Relaxed structures from a DFT study of acetylacetone (enol) adsorbed on fluorinated β-Ga2O3(010), with 2.9 terminal F and 8.7 bridging F per nm²

They can include metastable forms and reference structures, such as a clean host or a free molecule. Learned potentials proposed many of the starting structures, and made any amorphous part.

A slab (C5F32Ga48H8O58), relaxed in r2SCAN+rVV10 with the first 48 atoms held:
151
Lattice="11.595 0 0 -2.9132 11.8541 0 0 0 31" pbc="T T F"
F 0.421 1.846 5.002
F 6.207 1.847 5.006
F 2.45 10.017 5.001
F 8.243 10.016 5
F 1.438 5.93 5.186
F 7.235 5.929 5.186
F 4.337 5.929 5.371
F 10.134 5.93 5.371
Ga 0.072 5.023 6.224
Ga 5.868 5.022 6.224
Ga 2.802 6.839 6.224
Ga 8.6 6.838 6.224
F 1.545 0.019 6.572
F 7.342 0.02 6.572
Ga 1.179 1.976 6.566
Ga 6.975 1.976 6.567
O 1.456 3.825 6.609
F 4.438 3.794 6.647
O 7.253 3.825 6.608
F 10.237 3.793 6.646
O 1.418 8.035 6.608
O 7.216 8.034 6.609
F -1.565 8.067 6.646
F 4.232 8.066 6.645
Ga 1.692 9.885 6.566
Ga 7.489 9.884 6.566
F 1.327 11.842 6.574
F 7.125 11.844 6.573
O 0.003 5.939 7.832
O 2.871 5.923 7.832
O 5.801 5.938 7.832
O 8.669 5.922 7.832
O 2.711 2.022 7.922
O 8.508 2.022 7.923
Ga 2.882 4.02 7.894
Ga 8.68 4.019 7.893
Ga -0.009 7.841 7.893
Ga 5.79 7.84 7.894
O 0.161 9.838 7.921
O 5.959 9.839 7.92
Ga 4.268 1.071 8.055
Ga 10.066 1.071 8.054
O 0.104 1.823 8.086
O 5.9 1.823 8.087
O 2.77 10.037 8.085
O 8.567 10.038 8.085
Ga -1.396 10.79 8.053
Ga 4.402 10.79 8.053
Ga 5.765 4.844 9.318
Ga -0.035 4.854 9.327
Ga 2.906 7.019 9.312
Ga 8.713 7.01 9.323
O 4.155 3.973 9.381
O 9.955 3.974 9.38
O -1.282 7.898 9.377
O 4.514 7.894 9.376
Ga 7.138 1.853 9.55
O 7.338 3.846 9.466
O 1.54 3.853 9.472
O 1.336 8.024 9.471
O 7.134 8.003 9.466
O 4.262 0.077 9.613
O 10.068 0.055 9.584
Ga 1.349 1.862 9.56
Ga 1.527 10.019 9.568
Ga 7.331 9.997 9.558
O -1.395 11.804 9.583
O 4.419 11.795 9.581
Ga 2.981 4.086 10.896
Ga 8.78 4.077 10.899
O 0.053 5.884 10.864
O 5.849 5.854 10.868
O 2.811 6.003 10.855
O 8.6 5.988 10.861
Ga -0.108 7.803 10.899
Ga 5.696 7.769 10.886
O 2.795 2.09 10.997
O 8.602 2.081 10.97
O 0.083 9.794 10.994
O 5.894 9.761 10.978
Ga 10.171 1.075 11.121
O 5.973 1.949 11.056
O 0.172 1.969 11.076
O 2.69 9.926 11.089
O 8.508 9.886 11.072
Ga -1.491 10.782 11.122
Ga 4.319 10.76 11.113
Ga 4.367 1.072 11.194
O 4.176 4.126 12.421
O 9.981 4.142 12.406
Ga 5.833 4.82 12.389
Ga 0.014 4.889 12.405
Ga 8.618 6.968 12.409
Ga 2.813 7.056 12.36
O -1.355 7.735 12.38
O 4.469 7.754 12.371
Ga 7.28 1.881 12.512
O 1.573 3.94 12.512
O 7.409 3.905 12.506
O 7.069 7.932 12.533
O 1.242 7.974 12.511
O 1.46 0.011 12.613
Ga 1.449 1.913 12.551
Ga 7.24 9.94 12.551
Ga 1.437 9.99 12.6
O 4.4 11.84 12.592
O 7.238 11.843 12.612
O 4.329 0.04 12.744
F 5.737 2.106 13.661
O 8.673 2.094 13.835
F -0.108 2.152 13.807
F 2.788 6.008 13.848
F 3.008 9.662 13.765
O 5.827 9.731 13.847
F 8.785 9.718 13.809
O 2.826 2.146 13.853
Ga 8.87 3.947 13.922
Ga 2.994 4.012 13.877
F 5.856 5.902 13.871
F 8.537 5.917 13.917
F 0.102 5.96 13.895
Ga -0.271 7.91 13.887
Ga 5.571 7.88 13.871
O 0.004 9.752 13.868
Ga 10.08 0.916 14.212
Ga 4.469 10.931 14.207
Ga -1.383 10.955 14.22
Ga 4.232 1.012 14.386
F 0.023 0.013 15.082
F 3.092 11.747 15.106
F 5.894 11.84 15.267
F -0.092 11.852 15.311
H 6.21 2.865 15.402
F 9.722 4.1 15.452
F -1.02 7.761 15.464
O 6.769 3.662 15.599
F 3.233 4.271 15.595
F 5.109 7.695 15.553
O 4.875 1.971 15.93
H 6.664 6.217 16.607
C 6.39 4.154 16.768
H 8.16 5.312 16.886
C 4.547 2.549 17.025
H 2.475 2.22 17.077
C 7.106 5.381 17.163
C 5.364 3.589 17.504
C 3.332 2.095 17.743
H 3.419 1.028 17.96
H 6.992 5.583 18.224
H 5.099 4.063 18.437
H 3.166 2.653 18.66

A slab (C5F32Ga48H8O58), relaxed in r2SCAN+rVV10 with the first 48 atoms held:
151
Lattice="11.595 0 0 -2.9132 11.8541 0 0 0 31" pbc="T T F"
F 0.421 1.846 5.002
F 6.207 1.847 5.006
F 2.45 10.017 5.001
F 8.243 10.016 5
F 1.438 5.93 5.186
F 7.235 5.929 5.186
F 4.337 5.929 5.371
F 10.134 5.93 5.371
Ga 0.072 5.023 6.224
Ga 5.868 5.022 6.224
Ga 2.802 6.839 6.224
Ga 8.6 6.838 6.224
F 1.545 0.019 6.572
F 7.342 0.02 6.572
Ga 1.179 1.976 6.566
Ga 6.975 1.976 6.567
O 1.456 3.825 6.609
F 4.438 3.794 6.647
O 7.253 3.825 6.608
F 10.237 3.793 6.646
O 1.418 8.035 6.608
O 7.216 8.034 6.609
F -1.565 8.067 6.646
F 4.232 8.066 6.645
Ga 1.692 9.885 6.566
Ga 7.489 9.884 6.566
F 1.327 11.842 6.574
F 7.125 11.844 6.573
O 0.003 5.939 7.832
O 2.871 5.923 7.832
O 5.801 5.938 7.832
O 8.669 5.922 7.832
O 2.711 2.022 7.922
O 8.508 2.022 7.923
Ga 2.882 4.02 7.894
Ga 8.68 4.019 7.893
Ga -0.009 7.841 7.893
Ga 5.79 7.84 7.894
O 0.161 9.838 7.921
O 5.959 9.839 7.92
Ga 4.268 1.071 8.055
Ga 10.066 1.071 8.054
O 0.104 1.823 8.086
O 5.9 1.823 8.087
O 2.77 10.037 8.085
O 8.567 10.038 8.085
Ga -1.396 10.79 8.053
Ga 4.402 10.79 8.053
Ga -0.031 4.842 9.312
Ga 5.756 4.85 9.323
Ga 2.909 7.007 9.327
Ga 8.704 7.016 9.318
O 4.156 3.963 9.378
O 9.955 3.967 9.376
O -1.281 7.888 9.38
O 4.514 7.887 9.38
O 1.538 3.837 9.471
O 7.335 3.858 9.467
O 1.334 8.008 9.471
O 7.131 8.015 9.465
Ga 7.332 10.008 9.55
O 4.269 0.055 9.584
O 10.05 0.065 9.582
Ga 1.348 1.841 9.568
Ga 7.139 1.864 9.558
Ga 1.526 9.999 9.56
O -1.388 11.783 9.612
O 4.401 11.806 9.583
Ga 2.982 4.058 10.9
Ga 8.773 4.092 10.886
O 0.063 5.858 10.855
O 5.869 5.873 10.861
O 2.821 5.977 10.864
O 8.62 6.008 10.869
Ga -0.107 7.775 10.895
Ga 5.69 7.784 10.9
O 2.792 2.066 10.994
O 8.576 2.1 10.979
O 0.08 9.77 10.997
O 5.867 9.78 10.97
Ga 4.366 1.078 11.123
Ga 10.15 1.101 11.114
O 0.184 1.934 11.089
O 5.962 1.974 11.073
O 2.703 9.891 11.076
O 8.497 9.911 11.056
Ga 4.299 10.786 11.121
Ga -1.492 10.788 11.194
O 4.23 4.126 12.381
O 10 4.107 12.371
Ga 0.062 4.804 12.359
Ga 5.852 4.893 12.409
Ga 2.861 6.971 12.405
Ga 8.637 7.041 12.39
O -1.301 7.735 12.421
O 4.489 7.718 12.406
O 1.633 3.886 12.511
O 7.4 3.929 12.533
O 1.303 7.92 12.511
O 7.06 7.955 12.507
Ga 7.19 9.979 12.513
O 7.232 0.018 12.611
O 10.07 0.021 12.593
Ga 1.438 1.87 12.6
Ga 7.23 1.921 12.551
Ga 1.427 9.947 12.55
O 1.415 11.849 12.613
O -1.454 11.82 12.743
F 8.733 9.755 13.662
F 5.685 2.143 13.81
O 8.643 2.13 13.847
F -0.133 2.199 13.764
F 0.087 5.853 13.847
F 2.983 9.708 13.807
O 5.797 9.766 13.836
O 2.872 2.108 13.867
Ga 3.146 3.95 13.887
Ga 8.899 3.981 13.871
F 2.773 5.901 13.896
F 5.932 5.944 13.918
F 8.614 5.959 13.873
Ga -0.117 7.848 13.877
Ga 5.6 7.914 13.923
O 0.05 9.714 13.852
Ga 4.259 0.906 14.22
Ga 10 0.93 14.208
Ga 4.39 10.945 14.212
Ga -1.355 10.848 14.385
F 11.376 0.114 15.107
F 2.853 11.848 15.082
F 2.969 0.009 15.31
F 8.575 0.022 15.267
H 8.261 9.001 15.408
F 3.894 4.099 15.465
F 4.75 7.761 15.454
F 9.364 4.166 15.553
F -0.352 7.589 15.594
O 7.706 8.202 15.606
O -1.996 9.895 15.932
H 7.82 5.645 16.608
C 8.092 7.708 16.771
H 6.323 6.548 16.89
C -1.659 9.312 17.022
H 0.414 9.64 17.06
C 7.377 6.48 17.165
C 9.121 8.272 17.504
C -0.438 9.762 17.733
H -0.522 10.828 17.956
H 7.492 6.276 18.227
H 9.393 7.793 18.432
H -0.265 9.2 18.646

A slab (C5F32Ga48H8O58), relaxed in r2SCAN+rVV10 with the first 48 atoms held:
151
Lattice="11.595 0 0 -2.9132 11.8541 0 0 0 31" pbc="T T F"
F 0.421 1.846 5.002
F 6.207 1.847 5.006
F 2.45 10.017 5.001
F 8.243 10.016 5
F 1.438 5.93 5.186
F 7.235 5.929 5.186
F 4.337 5.929 5.371
F 10.134 5.93 5.371
Ga 0.072 5.023 6.224
Ga 5.868 5.022 6.224
Ga 2.802 6.839 6.224
Ga 8.6 6.838 6.224
F 1.545 0.019 6.572
F 7.342 0.02 6.572
Ga 1.179 1.976 6.566
Ga 6.975 1.976 6.567
O 1.456 3.825 6.609
F 4.438 3.794 6.647
O 7.253 3.825 6.608
F 10.237 3.793 6.646
O 1.418 8.035 6.608
O 7.216 8.034 6.609
F -1.565 8.067 6.646
F 4.232 8.066 6.645
Ga 1.692 9.885 6.566
Ga 7.489 9.884 6.566
F 1.327 11.842 6.574
F 7.125 11.844 6.573
O 0.003 5.939 7.832
O 2.871 5.923 7.832
O 5.801 5.938 7.832
O 8.669 5.922 7.832
O 2.711 2.022 7.922
O 8.508 2.022 7.923
Ga 2.882 4.02 7.894
Ga 8.68 4.019 7.893
Ga -0.009 7.841 7.893
Ga 5.79 7.84 7.894
O 0.161 9.838 7.921
O 5.959 9.839 7.92
Ga 4.268 1.071 8.055
Ga 10.066 1.071 8.054
O 0.104 1.823 8.086
O 5.9 1.823 8.087
O 2.77 10.037 8.085
O 8.567 10.038 8.085
Ga -1.396 10.79 8.053
Ga 4.402 10.79 8.053
Ga 5.766 4.841 9.312
Ga -0.041 4.85 9.323
Ga 2.907 7.017 9.318
Ga 8.707 7.006 9.327
O 4.157 3.967 9.376
O 9.954 3.962 9.377
O -1.284 7.887 9.38
O 4.517 7.888 9.38
O 7.335 3.837 9.471
O 1.538 3.858 9.467
O 1.334 8.015 9.465
O 7.132 8.008 9.471
Ga 1.534 10.007 9.55
O 4.253 0.065 9.583
O 10.066 0.056 9.584
Ga 7.145 1.841 9.568
Ga 1.342 1.864 9.557
Ga 7.324 9.999 9.56
O -1.397 11.806 9.583
O 4.41 11.783 9.612
Ga 2.976 4.091 10.886
Ga 8.78 4.058 10.899
O 0.072 5.873 10.861
O 5.861 5.858 10.855
O 2.823 6.007 10.868
O 8.619 5.977 10.864
Ga -0.107 7.784 10.899
Ga 5.691 7.775 10.896
O 2.779 2.099 10.978
O 8.59 2.066 10.994
O 0.07 9.779 10.97
O 5.878 9.771 10.997
Ga 4.353 1.1 11.114
Ga 10.164 1.078 11.123
O 5.982 1.933 11.09
O 0.165 1.974 11.072
O 2.699 9.91 11.056
O 8.501 9.891 11.076
Ga -1.498 10.786 11.121
Ga 4.305 10.788 11.194
O 4.203 4.106 12.371
O 10.027 4.125 12.38
Ga 5.86 4.804 12.359
Ga 0.055 4.892 12.409
Ga 2.839 7.04 12.389
Ga 8.659 6.971 12.405
O -1.309 7.718 12.406
O 4.496 7.735 12.421
O 1.604 3.928 12.532
O 7.431 3.886 12.511
O 7.1 7.92 12.511
O 1.263 7.955 12.506
Ga 1.393 9.978 12.513
O 1.435 0.018 12.611
O 4.273 0.02 12.593
Ga 1.433 1.92 12.551
Ga 7.236 1.87 12.6
Ga 7.224 9.947 12.551
O 7.213 11.849 12.613
O 4.344 11.82 12.743
F 2.937 9.754 13.662
F -0.112 2.143 13.81
O 2.846 2.13 13.847
F 5.665 2.198 13.765
F 5.885 5.853 13.847
F 8.781 9.708 13.807
O 0 9.766 13.836
O 8.669 2.108 13.867
Ga 8.943 3.95 13.887
Ga 3.102 3.98 13.871
F 0.135 5.943 13.917
F 8.571 5.9 13.895
F 2.817 5.957 13.872
Ga 5.679 7.848 13.876
Ga -0.197 7.913 13.922
O 5.848 9.713 13.853
Ga 4.204 0.929 14.208
Ga 10.056 0.906 14.22
Ga -1.407 10.944 14.212
Ga 4.442 10.848 14.386
F 5.58 0.113 15.107
F 8.651 11.847 15.082
F 2.779 0.021 15.267
F 8.767 0.009 15.311
H 2.468 8.997 15.406
F 9.693 4.099 15.464
F -1.046 7.759 15.454
F 3.568 4.165 15.552
F 5.442 7.588 15.593
O 1.912 8.198 15.603
O 3.803 9.891 15.932
H 2.03 5.64 16.605
C 2.296 7.703 16.768
H 0.53 6.539 16.884
C 4.138 9.31 17.023
H 6.211 9.623 17.066
C 1.583 6.473 17.161
C 3.323 8.268 17.503
C 5.358 9.76 17.734
H 5.281 10.829 17.944
H 1.697 6.27 18.223
H 3.592 7.792 18.433
H 5.523 9.207 18.655

The free adsorbate (C5H8O2), relaxed in r2SCAN+rVV10:
15
C5H8O2
C 1.786 1.812 0.04
C 0.947 0.664 -0.391
O 1.266 0.154 -1.555
C -0.096 0.149 0.347
C -0.837 -0.954 -0.169
C -1.98 -1.531 0.615
O -0.553 -1.467 -1.278
H 1.723 2.609 -0.703
H 2.832 1.503 0.087
H 1.475 2.194 1.009
H -0.347 0.584 1.302
H -1.739 -2.561 0.884
H -2.197 -0.965 1.519
H -2.866 -1.567 -0.02
H 0.586 -0.621 -1.687
